Relaxed structures from a DFT study of the fcc Cu(001) / 7 N atoms per nm² / fcc Cu(001) junction

They can include metastable forms and reference structures, such as a clean host or a free molecule. Learned potentials proposed many of the starting structures, and made any amorphous part.

One of the parted halves (Cu63N), relaxed in r2SCAN with the first 27 atoms held:
64
Lattice="7.5851 0 0 0 7.5851 0 0 0 37" pbc="T T F"
Cu 1.264 1.264 6.5
Cu 3.793 1.264 6.5
Cu 6.321 1.264 6.5
Cu 1.264 3.793 6.5
Cu 3.793 3.793 6.5
Cu 6.321 3.793 6.5
Cu 1.264 6.321 6.5
Cu 3.793 6.321 6.5
Cu 6.321 6.321 6.5
Cu 0 0 8.288
Cu 2.528 0 8.288
Cu 5.057 0 8.288
Cu 0 2.528 8.288
Cu 2.528 2.528 8.288
Cu 5.057 2.528 8.288
Cu 0 5.057 8.288
Cu 2.528 5.057 8.288
Cu 5.057 5.057 8.288
Cu 1.264 1.264 10.076
Cu 3.793 1.264 10.076
Cu 6.321 1.264 10.076
Cu 1.264 3.793 10.076
Cu 3.793 3.793 10.076
Cu 6.321 3.793 10.076
Cu 1.264 6.321 10.076
Cu 3.793 6.321 10.076
Cu 6.321 6.321 10.076
Cu 0 0.001 11.869
Cu 2.527 0.001 11.869
Cu 5.056 0.002 11.865
Cu 0 2.527 11.869
Cu 2.527 2.527 11.869
Cu 5.056 2.526 11.865
Cu 0.001 5.057 11.865
Cu 2.526 5.057 11.865
Cu 5.056 5.057 11.871
Cu 1.263 1.264 13.668
Cu 3.793 1.264 13.663
Cu 6.319 1.264 13.663
Cu 1.263 3.795 13.662
Cu 3.791 3.792 13.655
Cu 6.321 3.792 13.656
Cu 1.263 6.319 13.662
Cu 3.791 6.322 13.656
Cu 6.321 6.322 13.655
Cu 5.055 5.057 15.436
Cu 2.532 2.533 15.46
Cu 5.055 2.53 15.453
Cu 7.579 2.533 15.46
Cu 2.529 5.057 15.454
Cu 7.582 5.057 15.454
Cu 2.532 7.58 15.46
Cu 5.056 7.583 15.453
Cu 7.579 7.58 15.46
Cu 1.263 1.264 17.193
Cu 3.776 1.264 17.176
Cu 6.334 1.264 17.176
Cu 1.263 3.778 17.174
Cu 1.263 6.335 17.174
Cu 3.754 3.756 17.261
Cu 6.356 3.757 17.261
Cu 3.754 6.357 17.261
Cu 6.356 6.357 17.261
N 5.055 5.057 17.711

One of the parted halves (Cu63N3), relaxed in r2SCAN with the first 27 atoms held:
66
Lattice="7.5851 0 0 0 7.5851 0 0 0 37" pbc="T T F"
Cu 0 1.264 26.802
Cu 2.528 1.264 26.802
Cu 5.057 1.264 26.802
Cu 0 3.792 26.802
Cu 2.528 3.792 26.802
Cu 5.057 3.792 26.802
Cu 0 6.321 26.802
Cu 2.528 6.321 26.802
Cu 5.057 6.321 26.802
Cu 1.264 0 28.589
Cu 3.793 0 28.589
Cu 6.321 0 28.589
Cu 1.264 2.528 28.589
Cu 3.793 2.528 28.589
Cu 6.321 2.528 28.589
Cu 1.264 5.057 28.589
Cu 3.793 5.057 28.589
Cu 6.321 5.057 28.589
Cu 0 1.264 30.377
Cu 2.528 1.264 30.377
Cu 5.057 1.264 30.377
Cu 0 3.792 30.377
Cu 2.528 3.792 30.377
Cu 5.057 3.792 30.377
Cu 0 6.321 30.377
Cu 2.528 6.321 30.377
Cu 5.057 6.321 30.377
N 6.321 0.001 19.193
N 3.79 2.527 19.195
N 1.265 5.058 19.179
Cu 5.054 1.262 19.38
Cu 2.526 3.792 19.379
Cu 0.003 6.323 19.378
Cu 2.491 1.227 19.669
Cu 0.032 1.303 19.669
Cu 5.091 3.826 19.669
Cu 7.551 3.762 19.668
Cu 5.023 6.285 19.669
Cu 2.564 6.353 19.668
Cu 3.793 0 21.422
Cu 6.32 0.001 21.428
Cu 1.264 2.531 21.422
Cu 3.791 2.527 21.428
Cu 6.32 2.528 21.422
Cu 1.264 5.057 21.429
Cu 3.791 5.055 21.422
Cu 6.322 5.059 21.422
Cu 1.262 7.583 21.422
Cu 2.53 1.266 23.215
Cu 5.056 1.264 23.221
Cu 7.582 1.263 23.215
Cu 0.002 3.795 23.216
Cu 2.528 3.792 23.221
Cu 5.054 3.79 23.215
Cu -0.001 6.321 23.221
Cu 2.526 6.319 23.215
Cu 5.059 6.323 23.215
Cu 1.265 0.001 25.009
Cu 6.321 0 25.013
Cu 1.263 2.527 25.009
Cu 3.792 2.528 25.013
Cu 6.322 2.53 25.009
Cu 1.264 5.057 25.013
Cu 3.794 5.058 25.009
Cu 6.319 5.056 25.009
Cu 3.791 7.584 25.008

One of the parted halves (Cu63N2), relaxed in r2SCAN with the first 27 atoms held:
65
Lattice="7.5851 0 0 0 7.5851 0 0 0 37" pbc="T T F"
Cu 1.264 1.264 6.5
Cu 3.793 1.264 6.5
Cu 6.321 1.264 6.5
Cu 1.264 3.793 6.5
Cu 3.793 3.793 6.5
Cu 6.321 3.793 6.5
Cu 1.264 6.321 6.5
Cu 3.793 6.321 6.5
Cu 6.321 6.321 6.5
Cu 0 0 8.288
Cu 2.528 0 8.288
Cu 5.057 0 8.288
Cu 0 2.528 8.288
Cu 2.528 2.528 8.288
Cu 5.057 2.528 8.288
Cu 0 5.057 8.288
Cu 2.528 5.057 8.288
Cu 5.057 5.057 8.288
Cu 1.264 1.264 10.076
Cu 3.793 1.264 10.076
Cu 6.321 1.264 10.076
Cu 1.264 3.793 10.076
Cu 3.793 3.793 10.076
Cu 6.321 3.793 10.076
Cu 1.264 6.321 10.076
Cu 3.793 6.321 10.076
Cu 6.321 6.321 10.076
Cu 0 0 11.862
Cu 2.53 -0.001 11.871
Cu 5.055 0.001 11.871
Cu 2.529 2.528 11.869
Cu 5.056 2.528 11.863
Cu 7.584 2.53 11.871
Cu 0 5.056 11.871
Cu 2.528 5.057 11.863
Cu 5.055 5.058 11.869
Cu 1.264 1.264 13.661
Cu 3.791 1.268 13.665
Cu 6.319 1.267 13.658
Cu 1.267 3.792 13.664
Cu 3.792 3.793 13.652
Cu 6.317 3.794 13.663
Cu 1.266 6.319 13.658
Cu 3.793 6.318 13.664
Cu 6.321 6.322 13.661
Cu 0 0 15.452
Cu 5.053 0.009 15.452
Cu 2.532 2.531 15.455
Cu 5.048 2.538 15.46
Cu 7.576 2.533 15.452
Cu 2.537 5.048 15.46
Cu 0.008 5.054 15.452
Cu 5.053 5.055 15.453
Cu 2.533 7.576 15.452
Cu 3.812 1.22 17.232
Cu 6.315 1.271 17.164
Cu 1.22 3.812 17.23
Cu 6.365 3.776 17.232
Cu 1.27 6.316 17.165
Cu 3.775 6.366 17.233
Cu 1.185 1.186 17.281
Cu 6.401 6.4 17.283
Cu 3.794 3.794 17.511
N 2.488 2.488 17.677
N 5.099 5.099 17.687

One of the parted halves (Cu63N2), relaxed in r2SCAN with the first 27 atoms held:
65
Lattice="7.5851 0 0 0 7.5851 0 0 0 37" pbc="T T F"
Cu 0 1.264 26.802
Cu 2.528 1.264 26.802
Cu 5.057 1.264 26.802
Cu 0 3.792 26.802
Cu 2.528 3.792 26.802
Cu 5.057 3.792 26.802
Cu 0 6.321 26.802
Cu 2.528 6.321 26.802
Cu 5.057 6.321 26.802
Cu 1.264 0 28.589
Cu 3.793 0 28.589
Cu 6.321 0 28.589
Cu 1.264 2.528 28.589
Cu 3.793 2.528 28.589
Cu 6.321 2.528 28.589
Cu 1.264 5.057 28.589
Cu 3.793 5.057 28.589
Cu 6.321 5.057 28.589
Cu 0 1.264 30.377
Cu 2.528 1.264 30.377
Cu 5.057 1.264 30.377
Cu 0 3.792 30.377
Cu 2.528 3.792 30.377
Cu 5.057 3.792 30.377
Cu 0 6.321 30.377
Cu 2.528 6.321 30.377
Cu 5.057 6.321 30.377
N 3.835 2.487 19.206
N 1.222 5.097 19.207
Cu 2.528 3.792 19.372
Cu 2.51 1.218 19.645
Cu 5.14 1.184 19.594
Cu 5.102 3.813 19.646
Cu 7.539 3.772 19.646
Cu 2.548 6.367 19.645
Cu 7.502 6.4 19.594
Cu 0.008 1.27 19.712
Cu 5.05 6.315 19.712
Cu 1.268 0.009 21.425
Cu 6.321 0 21.426
Cu 1.273 2.537 21.418
Cu 3.79 2.529 21.422
Cu 6.33 2.531 21.425
Cu 3.784 5.048 21.418
Cu 1.267 5.055 21.421
Cu 6.312 5.054 21.425
Cu 3.789 7.576 21.425
Cu 0.002 1.266 23.22
Cu 2.53 1.268 23.212
Cu 5.057 1.264 23.217
Cu 0.004 3.794 23.214
Cu 2.528 3.792 23.225
Cu 5.053 3.791 23.214
Cu 0 6.321 23.217
Cu 2.527 6.317 23.212
Cu 5.055 6.319 23.22
Cu 1.266 0 25.007
Cu 6.321 0 25.015
Cu 1.264 2.528 25.014
Cu 3.792 2.527 25.008
Cu 6.322 2.529 25.006
Cu 1.265 5.057 25.008
Cu 3.793 5.057 25.014
Cu 6.321 5.055 25.006
Cu 3.791 7.584 25.006

One of the parted halves (Cu63N3), relaxed in r2SCAN with the first 27 atoms held:
66
Lattice="7.5851 0 0 0 7.5851 0 0 0 37" pbc="T T F"
Cu 1.264 1.264 6.5
Cu 3.793 1.264 6.5
Cu 6.321 1.264 6.5
Cu 1.264 3.793 6.5
Cu 3.793 3.793 6.5
Cu 6.321 3.793 6.5
Cu 1.264 6.321 6.5
Cu 3.793 6.321 6.5
Cu 6.321 6.321 6.5
Cu 0 0 8.288
Cu 2.528 0 8.288
Cu 5.057 0 8.288
Cu 0 2.528 8.288
Cu 2.528 2.528 8.288
Cu 5.057 2.528 8.288
Cu 0 5.057 8.288
Cu 2.528 5.057 8.288
Cu 5.057 5.057 8.288
Cu 1.264 1.264 10.076
Cu 3.793 1.264 10.076
Cu 6.321 1.264 10.076
Cu 1.264 3.793 10.076
Cu 3.793 3.793 10.076
Cu 6.321 3.793 10.076
Cu 1.264 6.321 10.076
Cu 3.793 6.321 10.076
Cu 6.321 6.321 10.076
Cu 2.528 0 11.864
Cu 5.058 0.001 11.869
Cu 0 2.529 11.864
Cu 2.53 2.53 11.868
Cu 5.055 2.527 11.869
Cu 0.001 5.058 11.869
Cu 2.527 5.055 11.869
Cu 5.057 5.057 11.864
Cu 7.584 7.584 11.868
Cu 1.264 1.264 13.656
Cu 3.79 1.262 13.661
Cu 6.323 1.267 13.661
Cu 1.262 3.79 13.661
Cu 3.795 3.794 13.662
Cu 6.32 3.793 13.656
Cu 1.266 6.323 13.662
Cu 3.793 6.32 13.656
Cu 6.319 6.319 13.662
Cu 0 2.529 15.448
Cu 2.528 7.583 15.448
Cu 0.002 0.004 15.455
Cu 5.056 0.001 15.454
Cu 2.526 2.524 15.455
Cu 5.057 2.529 15.454
Cu 0 5.056 15.455
Cu 2.529 5.056 15.455
Cu 5.057 5.057 15.451
Cu 6.285 1.235 17.208
Cu 3.825 1.295 17.207
Cu 1.299 3.825 17.208
Cu 3.758 3.752 17.207
Cu 1.23 6.284 17.208
Cu 6.357 6.363 17.207
Cu 1.262 1.262 17.5
Cu 6.326 3.795 17.497
Cu 3.789 6.32 17.497
N 0.001 2.529 17.696
N 5.057 5.057 17.664
N 2.526 7.583 17.693

One of the parted halves (Cu63N), relaxed in r2SCAN with the first 27 atoms held:
64
Lattice="7.5851 0 0 0 7.5851 0 0 0 37" pbc="T T F"
Cu 0 1.264 26.802
Cu 2.528 1.264 26.802
Cu 5.057 1.264 26.802
Cu 0 3.792 26.802
Cu 2.528 3.792 26.802
Cu 5.057 3.792 26.802
Cu 0 6.321 26.802
Cu 2.528 6.321 26.802
Cu 5.057 6.321 26.802
Cu 1.264 0 28.589
Cu 3.793 0 28.589
Cu 6.321 0 28.589
Cu 1.264 2.528 28.589
Cu 3.793 2.528 28.589
Cu 6.321 2.528 28.589
Cu 1.264 5.057 28.589
Cu 3.793 5.057 28.589
Cu 6.321 5.057 28.589
Cu 0 1.264 30.377
Cu 2.528 1.264 30.377
Cu 5.057 1.264 30.377
Cu 0 3.792 30.377
Cu 2.528 3.792 30.377
Cu 5.057 3.792 30.377
Cu 0 6.321 30.377
Cu 2.528 6.321 30.377
Cu 5.057 6.321 30.377
N 1.265 2.528 19.163
Cu 2.565 1.228 19.616
Cu 7.548 1.229 19.616
Cu 2.564 3.828 19.616
Cu 7.548 3.828 19.616
Cu 5.057 1.249 19.704
Cu 5.056 3.807 19.704
Cu 2.543 6.321 19.702
Cu 5.057 6.321 19.685
Cu 7.571 6.321 19.702
Cu 1.264 0.002 21.424
Cu 3.788 0.005 21.417
Cu 6.326 0.005 21.417
Cu 1.263 2.528 21.442
Cu 3.79 2.528 21.424
Cu 6.322 2.528 21.424
Cu 1.264 5.055 21.424
Cu 3.788 5.052 21.417
Cu 6.326 5.052 21.417
Cu 2.529 1.263 23.222
Cu 5.057 1.267 23.215
Cu 7.584 1.263 23.222
Cu 2.529 3.793 23.222
Cu 5.056 3.79 23.215
Cu 7.584 3.793 23.222
Cu 0.002 6.321 23.214
Cu 2.527 6.321 23.214
Cu 5.057 6.321 23.21
Cu 1.264 2.528 25.006
Cu 3.795 2.528 25.012
Cu 6.319 2.528 25.012
Cu 1.264 5.059 25.012
Cu 3.793 5.058 25.009
Cu 6.32 5.058 25.008
Cu 1.264 7.583 25.012
Cu 3.793 7.584 25.009
Cu 6.32 7.584 25.008

One of the parted halves (Cu63N2), relaxed in r2SCAN with the first 27 atoms held:
65
Lattice="7.5851 0 0 0 7.5851 0 0 0 37" pbc="T T F"
Cu 1.264 1.264 6.5
Cu 3.793 1.264 6.5
Cu 6.321 1.264 6.5
Cu 1.264 3.793 6.5
Cu 3.793 3.793 6.5
Cu 6.321 3.793 6.5
Cu 1.264 6.321 6.5
Cu 3.793 6.321 6.5
Cu 6.321 6.321 6.5
Cu 0 0 8.288
Cu 2.528 0 8.288
Cu 5.057 0 8.288
Cu 0 2.528 8.288
Cu 2.528 2.528 8.288
Cu 5.057 2.528 8.288
Cu 0 5.057 8.288
Cu 2.528 5.057 8.288
Cu 5.057 5.057 8.288
Cu 1.264 1.264 10.076
Cu 3.793 1.264 10.076
Cu 6.321 1.264 10.076
Cu 1.264 3.793 10.076
Cu 3.793 3.793 10.076
Cu 6.321 3.793 10.076
Cu 1.264 6.321 10.076
Cu 3.793 6.321 10.076
Cu 6.321 6.321 10.076
Cu 5.056 0 11.863
Cu 7.584 0.001 11.869
Cu 2.528 2.528 11.862
Cu 5.058 2.528 11.871
Cu 7.583 2.529 11.871
Cu 0 5.056 11.863
Cu 2.528 5.058 11.871
Cu 5.058 5.056 11.869
Cu 2.529 7.584 11.871
Cu 1.265 1.264 13.66
Cu 3.794 1.262 13.657
Cu 6.322 1.261 13.664
Cu 1.263 3.795 13.657
Cu 3.792 3.792 13.661
Cu 6.32 3.796 13.665
Cu 1.261 6.322 13.663
Cu 3.796 6.319 13.663
Cu 6.321 6.321 13.652
Cu 2.528 2.528 15.452
Cu 5.061 2.519 15.452
Cu 7.581 2.538 15.452
Cu 2.52 5.06 15.452
Cu 5.059 5.057 15.455
Cu 7.576 5.066 15.459
Cu 2.537 7.582 15.452
Cu 5.066 7.575 15.46
Cu 7.583 7.584 15.455
Cu 3.799 1.258 17.165
Cu 6.301 1.309 17.232
Cu 6.341 3.747 17.232
Cu 1.258 3.798 17.165
Cu 1.309 6.302 17.231
Cu 3.748 6.34 17.232
Cu 1.344 1.343 17.283
Cu 3.712 3.712 17.283
Cu 6.321 6.321 17.51
N 0.042 0.041 17.68
N 5.015 5.015 17.678

One of the parted halves (Cu63N2), relaxed in r2SCAN with the first 27 atoms held:
65
Lattice="7.5851 0 0 0 7.5851 0 0 0 37" pbc="T T F"
Cu 0 1.264 26.802
Cu 2.528 1.264 26.802
Cu 5.057 1.264 26.802
Cu 0 3.792 26.802
Cu 2.528 3.792 26.802
Cu 5.057 3.792 26.802
Cu 0 6.321 26.802
Cu 2.528 6.321 26.802
Cu 5.057 6.321 26.802
Cu 1.264 0 28.589
Cu 3.793 0 28.589
Cu 6.321 0 28.589
Cu 1.264 2.528 28.589
Cu 3.793 2.528 28.589
Cu 6.321 2.528 28.589
Cu 1.264 5.057 28.589
Cu 3.793 5.057 28.589
Cu 6.321 5.057 28.589
Cu 0 1.264 30.377
Cu 2.528 1.264 30.377
Cu 5.057 1.264 30.377
Cu 0 3.792 30.377
Cu 2.528 3.792 30.377
Cu 5.057 3.792 30.377
Cu 0 6.321 30.377
Cu 2.528 6.321 30.377
Cu 5.057 6.321 30.377
N 6.279 0.041 19.205
N 1.307 5.016 19.205
Cu 0 6.321 19.371
Cu 0.018 1.31 19.645
Cu 4.974 1.343 19.595
Cu 2.612 3.714 19.595
Cu 7.567 3.746 19.646
Cu 2.574 6.342 19.646
Cu 5.012 6.3 19.647
Cu 2.521 1.259 19.713
Cu 5.065 3.797 19.713
Cu 1.26 2.519 21.426
Cu 3.793 2.529 21.427
Cu 6.325 2.537 21.426
Cu 1.262 5.058 21.422
Cu 3.802 5.06 21.426
Cu 6.33 5.066 21.418
Cu 1.255 7.576 21.418
Cu 3.784 7.582 21.426
Cu 6.324 7.583 21.422
Cu 2.527 1.262 23.22
Cu 5.056 1.265 23.217
Cu 7.584 1.26 23.213
Cu 0.001 3.796 23.213
Cu 2.529 3.792 23.217
Cu 5.058 3.795 23.22
Cu 0 6.321 23.225
Cu 2.525 6.319 23.214
Cu 5.06 6.322 23.214
Cu 1.265 0 25.015
Cu 6.322 0.001 25.008
Cu 1.262 2.527 25.007
Cu 3.793 2.528 25.015
Cu 6.323 2.529 25.007
Cu 1.263 5.056 25.008
Cu 3.793 5.058 25.006
Cu 6.321 5.056 25.015
Cu 3.792 7.584 25.006

One of the parted halves (Cu62N4), relaxed in r2SCAN with the first 27 atoms held:
66
Lattice="7.5851 0 0 0 7.5851 0 0 0 37" pbc="T T F"
Cu 1.264 1.264 6.5
Cu 3.793 1.264 6.5
Cu 6.321 1.264 6.5
Cu 1.264 3.793 6.5
Cu 3.793 3.793 6.5
Cu 6.321 3.793 6.5
Cu 1.264 6.321 6.5
Cu 3.793 6.321 6.5
Cu 6.321 6.321 6.5
Cu 0 0 8.288
Cu 2.528 0 8.288
Cu 5.057 0 8.288
Cu 0 2.528 8.288
Cu 2.528 2.528 8.288
Cu 5.057 2.528 8.288
Cu 0 5.057 8.288
Cu 2.528 5.057 8.288
Cu 5.057 5.057 8.288
Cu 1.264 1.264 10.076
Cu 3.793 1.264 10.076
Cu 6.321 1.264 10.076
Cu 1.264 3.793 10.076
Cu 3.793 3.793 10.076
Cu 6.321 3.793 10.076
Cu 1.264 6.321 10.076
Cu 3.793 6.321 10.076
Cu 6.321 6.321 10.076
Cu 0.011 0 11.873
Cu 2.518 0 11.872
Cu 5.057 0 11.856
Cu 0.009 2.538 11.867
Cu 2.519 2.538 11.867
Cu 5.056 2.539 11.873
Cu 0.009 5.048 11.867
Cu 2.519 5.047 11.867
Cu 5.057 5.046 11.873
Cu 3.799 1.258 13.646
Cu 6.315 1.26 13.645
Cu 3.798 6.327 13.645
Cu 6.316 6.326 13.645
Cu 1.265 1.33 13.662
Cu 3.727 3.792 13.662
Cu 6.386 3.792 13.661
Cu 1.265 6.255 13.66
Cu 1.263 3.793 13.823
Cu 0.036 0.001 15.301
Cu 5.056 2.566 15.306
Cu 5.055 5.021 15.304
Cu 2.49 7.583 15.306
Cu 2.6 2.454 15.593
Cu 7.511 2.455 15.6
Cu 2.599 5.128 15.595
Cu 7.51 5.131 15.602
Cu 5.061 7.584 15.557
Cu 1.274 1.784 17.632
Cu 5.067 1.813 17.584
N 3.163 1.901 17.563
N 6.971 1.901 17.569
Cu 3.282 3.79 17.623
Cu 6.853 3.79 17.639
N 3.162 5.678 17.565
N 6.97 5.679 17.571
Cu 1.273 5.794 17.636
Cu 5.067 5.766 17.587
Cu 3.252 7.582 17.579
Cu 6.883 7.583 17.586

One of the parted halves (Cu64), relaxed in r2SCAN with the first 27 atoms held:
64
Lattice="7.5851 0 0 0 7.5851 0 0 0 37" pbc="T T F"
Cu 0 1.264 26.802
Cu 2.528 1.264 26.802
Cu 5.057 1.264 26.802
Cu 0 3.792 26.802
Cu 2.528 3.792 26.802
Cu 5.057 3.792 26.802
Cu 0 6.321 26.802
Cu 2.528 6.321 26.802
Cu 5.057 6.321 26.802
Cu 1.264 0 28.589
Cu 3.793 0 28.589
Cu 6.321 0 28.589
Cu 1.264 2.528 28.589
Cu 3.793 2.528 28.589
Cu 6.321 2.528 28.589
Cu 1.264 5.057 28.589
Cu 3.793 5.057 28.589
Cu 6.321 5.057 28.589
Cu 0 1.264 30.377
Cu 2.528 1.264 30.377
Cu 5.057 1.264 30.377
Cu 0 3.792 30.377
Cu 2.528 3.792 30.377
Cu 5.057 3.792 30.377
Cu 0 6.321 30.377
Cu 2.528 6.321 30.377
Cu 5.057 6.321 30.377
Cu 1.265 2.528 18.125
Cu 2.55 1.244 19.668
Cu 7.566 1.243 19.667
Cu 5.057 1.264 19.694
Cu 2.549 3.813 19.667
Cu 5.057 3.793 19.694
Cu 7.565 3.811 19.667
Cu 0.001 6.32 19.698
Cu 2.529 6.321 19.699
Cu 5.056 6.321 19.696
Cu 1.265 0.001 21.433
Cu 3.791 0.003 21.424
Cu 6.324 0.003 21.423
Cu 1.265 2.528 21.441
Cu 3.793 2.528 21.431
Cu 6.321 2.527 21.431
Cu 1.264 5.055 21.433
Cu 3.79 5.053 21.424
Cu 6.324 5.053 21.423
Cu 2.532 1.262 23.217
Cu 5.057 1.261 23.225
Cu 7.582 1.262 23.216
Cu 2.532 3.795 23.217
Cu 5.057 3.794 23.225
Cu 7.582 3.794 23.216
Cu 2.532 6.321 23.226
Cu 5.057 6.32 23.215
Cu 7.582 6.32 23.226
Cu 1.264 0.002 25.007
Cu 1.264 2.528 25.007
Cu 3.791 2.528 25.01
Cu 6.323 2.528 25.01
Cu 1.264 5.054 25.008
Cu 3.793 5.057 25.013
Cu 6.32 5.057 25.013
Cu 3.794 7.584 25.013
Cu 6.32 7.584 25.014
